Relaxed structures: amorphous Si50La31Mg19 oxide

A learned potential made each cell by melting and quenching, and DFT then relaxed it at 0 K.

A cell of the glass, with its volume free (La12Mg7O63Si19), relaxed in r2SCAN+rVV10:
101
Lattice="11.1081 0 0 0 11.1081 0 0 0 11.1081" pbc="T T T"
O 8.163 1.633 0.04
Si 2.559 1.237 0.203
Si 8.218 3.257 0.312
O 7.976 6.22 0.262
Si 9.462 8.864 0.553
O 1.558 0.056 0.659
O 3.57 7.279 0.736
O 9.549 10.513 0.721
O 9.645 3.848 0.785
La 1.231 7.112 0.807
Si 4.514 8.552 0.93
O 6.097 8.011 1.211
Si 8.489 0.543 1.262
O 2.433 2.3 1.518
O 7.253 3.73 1.541
O 7.025 10.983 1.521
O 4.872 2.864 1.854
O 9.414 8.008 1.927
O 4.121 9.625 2.09
O 9.293 1.362 2.346
Mg 2.14 10.223 2.268
O 0.453 5.291 2.402
La 8.858 5.633 2.384
O 1.127 8.581 2.425
Si 6.003 3.753 2.553
Si 3.544 2.494 2.706
La 11.067 2.686 2.664
O 5.582 5.304 2.77
O 0.988 0.466 3.306
O 3.826 1.077 3.502
La 6.162 9.863 3.466
O 3.133 3.598 3.743
O 5.19 7.787 3.885
O 6.437 3.074 3.952
O 8.993 3.639 3.962
Si 0.585 5.476 4.044
Si 5.829 6.318 4.034
La 10.541 8.494 4.107
O 10.241 6.196 4.346
O 7.429 6.301 4.271
O 8.578 9.804 4.33
O 7.982 1.08 4.586
Si 7.861 2.697 4.677
O 0.621 3.986 4.692
O 1.787 6.378 4.692
Si 0.965 0.048 4.84
Si 3.783 0.762 5.123
O 1.377 9.623 5.104
O 4.399 10.383 5.166
Si 8.879 11.043 5.332
O 10.543 0.317 5.442
O 5.031 5.694 5.351
O 2.159 0.941 5.608
La 3.353 8.222 5.61
O 4.604 1.891 5.95
La 2.772 4.358 5.857
O 7.908 3.041 6.245
La 8.661 5.265 6.153
O 9.471 7.968 6.348
O 5.794 7.851 6.722
O 8.358 10.858 6.833
Si 5.385 6.292 6.912
O 11.029 5.958 7.16
O 6.567 5.387 7.519
O 3.878 6.189 7.519
Si 4.534 2.013 7.632
Si 10.342 7.423 7.583
O 1.069 3.688 7.743
O 3.571 3.303 7.822
O 0.485 8.412 7.829
O 3.19 8.916 7.801
O 3.695 0.705 8.032
La 1.166 1.224 8.057
La 7.447 8.931 8.133
O 9.521 4.12 8.162
Si 11.02 4.689 8.246
O 5.908 2.383 8.364
La 8.182 1.555 8.459
O 9.229 7.069 8.709
Si 1.849 8.629 8.688
O 10.427 0.697 9.1
Mg 6.033 4.264 9.077
O 6.863 10.843 9.233
Mg 3.707 10.419 9.306
O 1.694 10.117 9.359
O 2.195 7.358 9.626
La 2.6 4.338 9.722
Mg 4.231 7.016 9.669
O 6.207 7.354 9.667
O 0.166 5.219 9.761
Mg 9.083 5.405 9.858
O 7.719 3.855 10.018
O 4.555 5.059 10.042
O 1.898 2.105 10.111
Mg 0.12 10.598 10.505
O 4.655 9.327 10.605
O 10.808 8.621 10.819
O 8.095 8.711 10.779
O 4.045 0.774 10.925
Mg 5.862 11.019 10.925
Si 7.022 7.479 11.039

A cell of the glass, with its volume free (La12Mg7O63Si19), relaxed in r2SCAN+rVV10:
101
Lattice="11.1578 0 0 0 11.1578 0 0 0 11.1578" pbc="T T T"
Si 1.24 2.999 0.174
O 2.872 3.39 0.171
La 2.794 7.768 0.19
Si 8.222 9.116 0.328
Mg 5.908 10.852 0.252
Mg 10.574 6.816 0.414
O 4.072 5.865 0.6
O 1.219 1.515 0.79
O 9.168 2.505 0.872
O 8.732 7.649 0.923
O 0.591 4.084 1.281
O 8.267 10.223 1.528
O 9.311 5.36 1.658
O 6.717 6.099 1.673
O 0.999 6.683 1.662
O 10.87 10.052 1.907
Si 8.229 6.502 2.046
O 5.238 10.705 2.043
La 3.293 1.292 2.137
O 4.163 8.145 2.29
Si 1.23 5.212 2.378
Si 9.485 10.587 2.56
O 2.745 4.909 2.76
Si 4.438 9.597 2.976
O 9.286 0.915 3.115
La 9.721 3.307 3.098
La 4.715 5.967 3.126
O 2.952 10.272 3.148
O 8.302 7.248 3.478
O 0.256 4.976 3.646
O 4.786 1.669 3.775
Mg 6.137 0.291 3.893
O 1.917 2.101 3.938
La 1.033 9.144 3.927
O 9.266 9.693 3.936
O 5.362 9.63 4.322
O 0.312 0.052 4.575
Si 8.987 8.203 4.617
O 8.792 4.676 4.92
Si 0.833 1.53 4.994
O 10.479 7.689 4.958
Mg 9.554 0.45 5.09
O 4.748 4.455 5.056
O 10.627 2.43 5.156
O 2.195 7.219 5.249
O 7.543 0.548 5.277
O 5.64 6.792 5.272
La 3.685 2.467 5.674
La 0.267 5.7 5.797
O 8.072 8.506 5.887
Mg 6.065 8.58 5.856
Si 5.364 5.477 6.148
O 1.859 9.599 6.163
Si 8.206 4.347 6.357
O 1.512 1.49 6.478
Si 2.509 8.174 6.52
Si 7.204 1.39 6.605
O 8.222 2.727 6.644
O 5.694 1.901 6.706
O 6.755 4.886 6.805
O 4.071 8.386 6.925
O 10.095 0.271 7.019
O 1.841 4.611 7.061
Mg 1.017 10.915 7.321
O 4.335 5.652 7.406
O 9.341 4.905 7.491
O 6.26 9.139 7.816
O 1.771 7.566 7.879
O 7.474 0.673 8.021
La 10.381 2.296 8.043
Si 3.142 4.669 8.01
O 10.385 7.178 8.009
La 8.637 9.788 8.037
O 3.778 3.187 8.125
Si 4.757 8.946 8.324
O 0.115 9.588 8.498
O 4.018 10.36 8.647
Si 9.285 6.126 8.656
Si 0.45 8.043 8.71
O 7.856 6.803 8.792
O 1.82 0.526 9.149
La 5.764 2.267 9.131
O 2.875 5.274 9.534
O 4.512 7.944 9.586
O 8.384 3.118 9.672
Si 3.166 11.103 9.837
O 9.675 0.906 9.92
O 0.307 3.246 10.052
O 9.879 5.713 10.083
O 5.286 4.26 10.287
O 0.622 7.8 10.305
O 9.273 9.377 10.323
La 6.266 6.591 10.413
O 4.33 0.831 10.593
Si 8.538 1.82 10.688
Si 3.779 4.626 10.749
La 0.203 10.716 10.794
O 7.107 1.099 10.881
Mg 9.767 4.069 11.012
O 6.688 9.036 11.014
O 2.639 10.057 10.995

A cell of the glass, with its volume free (La12Mg7O63Si19), relaxed in r2SCAN+rVV10:
101
Lattice="11.1928 0 0 0 11.1928 0 0 0 11.1928" pbc="T T T"
O 2.517 2.505 0.132
O 1.279 4.745 0.12
O 5.826 2.751 0.167
La 5.038 5.028 0.22
O 9.177 4.327 0.269
Mg 9.72 10.613 0.343
La 4.083 0.695 0.441
O 2.863 9.388 0.368
Mg 11.034 7.364 0.688
Si 1.364 9.732 0.825
La 7.968 2.144 0.926
Si 2.014 3.659 1.161
O 1.307 0.073 1.316
O 7.043 8.781 1.32
O 8.422 11.088 1.731
O 0.74 3.119 2.037
O 3.257 4.167 2.027
Mg 10.223 4.15 1.955
O 0.966 8.574 2.005
O 10.577 6.095 2.153
O 5.717 6.21 2.169
Si 7.238 10.115 2.229
O 5.823 11.008 2.34
Mg 7.097 7.555 2.847
O 3.592 1.063 2.907
O 8.856 3.038 2.883
La 1.041 1.086 3.324
O 10.912 10.379 3.512
Si 4.922 0.398 3.612
Si 10.065 6.479 3.624
Si 0.62 9.005 3.559
Si 5.243 5.963 3.698
O 7.665 9.468 3.675
O 8.475 6.531 3.807
O 10.614 7.979 4.051
O 5.801 4.493 4.173
O 3.702 6.015 4.186
O 5.796 1.588 4.331
La 3.599 3.556 4.406
O 5.92 7.266 4.436
O 1.917 9.141 4.434
Mg 9.36 9.735 4.517
O 10.677 5.356 4.64
O 4.721 10.412 4.687
La 7.624 3.136 4.844
O 1.368 2.715 5.207
La 3.833 8.232 5.409
O 3.412 1.425 5.811
O 0.782 0.357 6.044
O 1.547 5.81 6.143
Si 11.13 5.663 6.178
La 7.565 6.859 6.17
Si 1.877 1.6 6.262
O 9.822 9.87 6.353
O 8.188 1.383 6.501
La 5.514 0.496 6.595
O 8.381 4.578 6.607
O 10.25 6.879 6.774
O 5.739 8.621 6.801
O 3.648 4.448 6.864
O 5.895 5.693 6.937
O 5.86 2.937 7.035
Si 11.023 10.65 7.076
O 10.891 4.393 7.175
Si 2.603 5.613 7.369
Si 5.221 4.369 7.499
O 3.208 7.091 7.567
O 3.493 10.457 7.665
Si 9.403 4.382 7.823
Si 8.874 1.47 7.935
O 1.969 1.668 7.909
O 10.253 0.581 8.099
O 0.633 9.659 8.06
Si 6.314 8.72 8.281
O 7.736 7.927 8.392
O 6.648 10.348 8.361
Si 3.089 0.564 8.545
O 9.374 2.913 8.511
O 1.894 5.036 8.73
La 10.141 8.163 8.787
O 4.485 1.267 8.923
O 9.198 5.442 9.041
O 5.141 4.296 9.107
O 7.741 1.219 9.151
Mg 5.86 2.511 9.373
La 3.029 8.654 9.361
O 5.484 8.409 9.629
Si 7.284 10.918 9.754
O 2.329 0.157 9.904
La 0.542 1.878 10.074
O 0.811 7.047 10.103
Si 1.839 5.796 10.179
O 8.475 9.903 10.162
Si 8.69 5.621 10.625
O 3.281 6.38 10.551
O 7.114 5.949 10.748
Mg 7.264 7.985 10.743
O 6.273 0.084 10.91
O 9.306 7.123 10.956
O 9.975 1.293 11.128
O 0.028 9.414 11.102

A cell of the glass, with its volume free (La12Mg8O64Si19), relaxed in r2SCAN+rVV10:
103
Lattice="11.1707 0 0 0 11.1707 0 0 0 11.1707" pbc="T T T"
O 9.273 3.424 0.237
Si 8.552 0.204 0.322
O 4.601 9.578 0.277
La 0.349 9.613 0.387
O 10.126 0.42 0.498
O 10.339 7.391 0.579
O 4.345 6.96 0.704
O 8.205 9.819 0.712
O 2.598 3.571 0.782
O 1.83 0.902 0.882
O 7.393 1.103 1.04
Mg 6.324 9.464 1.048
Si 5.834 6.378 1.057
Mg 7.73 3.103 1.268
O 4.252 1.48 1.501
Si 2.741 2.128 1.483
Mg 1.398 5.026 1.475
O 6.617 7.599 1.799
O 5.912 4.973 1.927
La 8.918 8.065 2.304
La 3.248 10.413 2.327
O 1.226 9.326 2.447
O 0.01 4.059 2.461
O 5.627 10.065 2.737
O 2.012 2.269 2.989
O 10.556 1.54 3.145
O 1.661 6.002 3.205
O 9.925 10.032 3.21
Si 0.447 2.773 3.317
O 7.58 3.069 3.32
Si 5.251 4.714 3.413
O 4.354 6.1 3.426
La 5.923 1.02 3.64
O 4.55 3.321 3.688
Si 10.137 0.252 4.015
Si 2.905 6.429 4.11
O 10.191 6.973 4.135
La 5.62 8.259 4.239
O 3.743 0.292 4.286
Mg 0.063 5.189 4.265
O 7.747 7.354 4.411
O 2.959 8.016 4.419
O 6.365 5.026 4.578
La 0.612 8.694 4.586
Si 7.628 3.96 4.657
O 0.651 3.31 4.823
O 8.771 0.529 4.89
O 8.944 4.924 4.86
O 0.229 0.029 5.087
Si 8.945 6.595 5.169
O 6.78 10.146 5.176
La 2.969 2.485 5.414
O 3.066 5.458 5.446
Si 8.239 10.434 5.832
O 9.315 9.272 5.941
O 5.317 1.463 5.993
O 0.683 6.217 5.982
O 7.384 3.121 6.053
O 5.04 8.224 6.463
Si 1.889 5.389 6.637
Si 0.262 0.032 6.779
O 9.086 6.681 6.778
Si 5.965 2.691 6.869
O 4.818 3.81 6.857
O 0.555 9.581 7.031
La 5.186 10.429 7.07
O 1.67 0.858 7.171
O 1.822 3.879 7.165
O 7.738 10.975 7.344
O 10.168 0.696 7.413
La 5.032 6.163 7.575
Mg 9.879 8.391 7.672
O 2.585 6.17 7.903
Mg 8.601 1.69 8.027
Mg 8.802 5.218 8.059
O 6.474 2.049 8.263
O 3.295 10.458 8.398
La 2.1 8.394 8.471
O 9.221 3.393 8.633
O 6.955 5.104 8.554
Si 2.288 0.523 8.706
O 8.57 8.991 8.933
Si 7.743 10.313 8.914
O 3.171 1.755 9.291
O 11.128 7.742 9.268
O 4.313 7.799 9.334
O 6.169 10.372 9.277
La 2.419 4.135 9.519
O 4.664 4.761 9.632
O 1.062 11.155 9.618
O 8.322 0.42 9.822
O 9.954 5.458 9.76
O 0.293 3.14 10.005
Si 9.961 3.762 10.033
Si 6.249 4.698 9.969
La 5.44 1.353 10.355
Si 10.935 6.607 10.436
Mg 0.376 1.435 10.846
O 6.536 3.349 10.811
Si 3.946 8.22 10.847
O 1.112 5.818 10.871
O 6.67 5.993 10.91
O 2.339 8.542 10.867

A cell of the glass, with its volume free (La12Mg7O63Si19), relaxed in r2SCAN+rVV10:
101
Lattice="11.1071 0 0 0 11.1071 0 0 0 11.1071" pbc="T T T"
Si 4.639 7.262 0.068
Mg 4.225 4.028 0.306
O 1.59 8.368 0.387
O 9.983 1.666 0.462
Si 0.005 8.466 0.504
La 8.137 8.179 0.585
O 10.464 10.006 0.652
Mg 1.757 2.073 0.78
Si 4.672 0.798 0.863
O 3.826 2.127 1.301
Si 8.143 5.088 1.386
O 6.113 0.773 1.485
La 2.124 5.919 1.56
O 3.815 10.637 1.574
La 7.983 1.915 1.736
O 0.961 3.639 1.66
O 4.475 7.384 1.673
O 10.403 7.631 1.691
O 9.607 4.47 1.782
O 6.98 4.073 1.854
O 3.958 4.708 2.188
O 7.813 6.468 2.166
O 6.843 9.208 2.15
O 1.408 0.575 2.304
Mg 4.86 9.087 2.49
Si 10.747 3.632 2.597
Si 2.801 11.1 2.827
O 8.631 11.023 2.933
O 10.058 2.27 3.084
Mg 3.915 3.02 3.206
Si 7.658 9.829 3.428
La 5.711 5.883 3.473
O 1.843 7.018 3.451
O 2.798 9.594 3.496
Mg 10.132 7.604 3.727
O 3.535 1.055 3.782
La 10.677 0.257 4.011
O 0.058 4.434 3.961
Si 1.798 8.447 4.14
O 0.323 9.073 4.115
O 5.166 8.189 4.223
O 8.544 8.704 4.187
O 5.556 3.34 4.412
O 6.488 10.432 4.42
O 2.561 3.714 4.691
Si 1.007 3.824 5.144
Si 5.659 9.307 5.268
O 7.196 6.189 5.478
O 7.628 1.942 5.585
O 10.049 6.772 5.552
O 0.658 2.309 5.685
O 2.394 8.208 5.672
Si 6.249 2.814 5.761
O 4.378 10.1 5.935
La 3.141 1.721 5.974
O 4.691 5.8 6.041
Mg 8.363 7.807 6.033
O 9.557 0.144 6.107
O 0.828 5.017 6.314
O 6.593 8.745 6.448
O 1.929 10.721 6.375
Si 2.968 9.493 6.522
O 5.303 1.818 6.631
Si 6.218 5.637 6.621
Si 8.44 1.124 6.734
Si 10.615 5.958 6.812
O 6.521 4.017 6.879
La 2.867 6.107 7.284
La 0.225 0.727 7.742
O 9.25 2.127 7.707
O 9.608 5.125 7.738
O 7.497 0.287 7.872
O 3.018 3.89 7.893
O 0.353 6.986 7.865
O 9.148 8.331 7.879
O 3.408 8.825 7.937
O 6.28 6.351 8.091
O 2.635 1.42 8.398
Si 10.59 8.258 8.58
La 6.042 8.731 8.637
O 0.52 9.515 8.611
O 0.577 2.969 8.836
Si 2.201 2.937 8.944
La 5.415 2.134 8.961
La 9.553 3.614 9.407
Si 8.044 0.236 9.462
O 9.693 0.096 9.557
Mg 6.62 5.468 9.798
La 2.584 9.999 9.955
O 7.589 1.642 10.115
O 5.659 3.889 10.135
O 7.432 9.984 10.091
O 10.361 7.896 10.222
O 4.512 0.486 10.384
O 4.351 8.655 10.415
O 2.64 3.246 10.456
O 1.024 0.621 10.565
O 3.719 6.01 10.703
O 6.226 7.115 10.723
O 8.281 5.28 10.863
Si 10.592 0.333 10.956

A cell of the glass, with its volume free (La12Mg7O63Si19), relaxed in r2SCAN+rVV10:
101
Lattice="11.2911 0 0 0 11.2911 0 0 0 11.2911" pbc="T T T"
O 2.741 6.238 0.147
O 3.73 0.003 0.488
Si 6.906 0.944 0.518
O 7.994 4.983 0.525
O 11.165 4.306 0.823
O 0.037 7.171 1.034
La 5.79 4.281 1.098
O 4.345 8.139 1.091
O 1.676 9.406 1.119
O 2.268 3.337 1.417
O 6.802 10.905 1.391
O 6.427 2.106 1.54
Si 3.456 6.848 1.479
La 6.588 8.662 1.824
La 1.804 0.329 1.939
Si 0.959 8.174 1.91
Si 0.695 3.553 1.969
O 4.378 5.785 2.331
La 9.647 5.847 2.295
O 0.246 2.043 2.364
O 2.224 7.227 2.525
O 7.71 7.139 3.032
O 6.864 4.541 3.179
O 0.105 8.679 3.178
O 0.775 4.465 3.291
O 9.39 3.686 3.439
La 6.194 0.525 3.635
O 3.703 0.591 3.578
O 8.348 10.807 3.75
Si 7.926 3.741 4.088
O 5.505 9.359 4.152
O 1.241 0.39 4.43
La 2.751 5.246 4.357
O 7.426 2.33 4.624
O 10.186 6.152 4.596
La 11.092 2.346 4.698
La 6.287 6.386 4.677
Si 2.78 0.129 4.841
O 2.945 9.794 5.006
O 4.137 7.335 5.102
O 4.901 4.388 5.23
Si 4.353 8.949 5.246
O 2.04 3.112 5.298
La 11.139 8.17 5.306
Si 8.651 10.891 5.306
O 8.091 4.8 5.444
O 9.528 0.885 5.942
Si 9.609 5.384 5.916
O 9.421 9.618 6.009
O 7.19 11.238 6.042
O 1.454 6.124 6.054
O 3.278 0.951 6.213
Mg 7.795 1.882 6.515
O 10.346 4.028 6.47
Si 2.615 2.431 6.632
Si 5.152 3.795 6.723
O 4.721 9.357 6.801
O 5.986 2.448 6.968
O 9.586 6.57 7.007
O 1.371 8.254 7.347
O 3.664 3.452 7.368
O 5.84 5.09 7.485
Si 1.773 6.639 7.535
O 1.401 2.184 7.677
La 5.681 0.025 7.921
O 3.263 6.555 8.15
La 9.59 10.615 8.195
O 0.763 10.671 8.203
Mg 4.039 8.371 8.372
O 7.955 1.262 8.461
La 11.219 3.688 8.675
O 0.768 6.038 8.671
O 5.942 7.42 8.674
Si 1.045 9.171 8.707
Mg 10.195 6.941 8.772
O 7.446 9.689 8.757
Si 6.172 5.816 8.894
Mg 1.692 0.806 9.042
O 3.673 0.704 9.163
O 7.752 5.693 9.213
O 10.839 8.699 9.171
O 10.351 1.448 9.314
Si 6.509 8.702 9.642
O 2.391 8.995 9.557
Si 8.827 1.828 9.704
O 8.823 3.452 9.748
Mg 3.359 5.437 9.753
O 5.052 9.458 9.775
O 1.95 4.091 10.098
O 5.276 5.208 10.093
O 10.091 5.631 10.18
Si 8.638 4.967 10.361
O 5.899 0.926 10.491
Si 4.262 0.998 10.634
O 1.564 1.563 10.867
O 4.001 2.603 11.023
O 7.188 8.137 10.965
O 8.362 1.204 11.126
Si 2.377 2.923 11.129
Mg 0.725 5.811 11.087
Mg 3.426 9.412 11.177
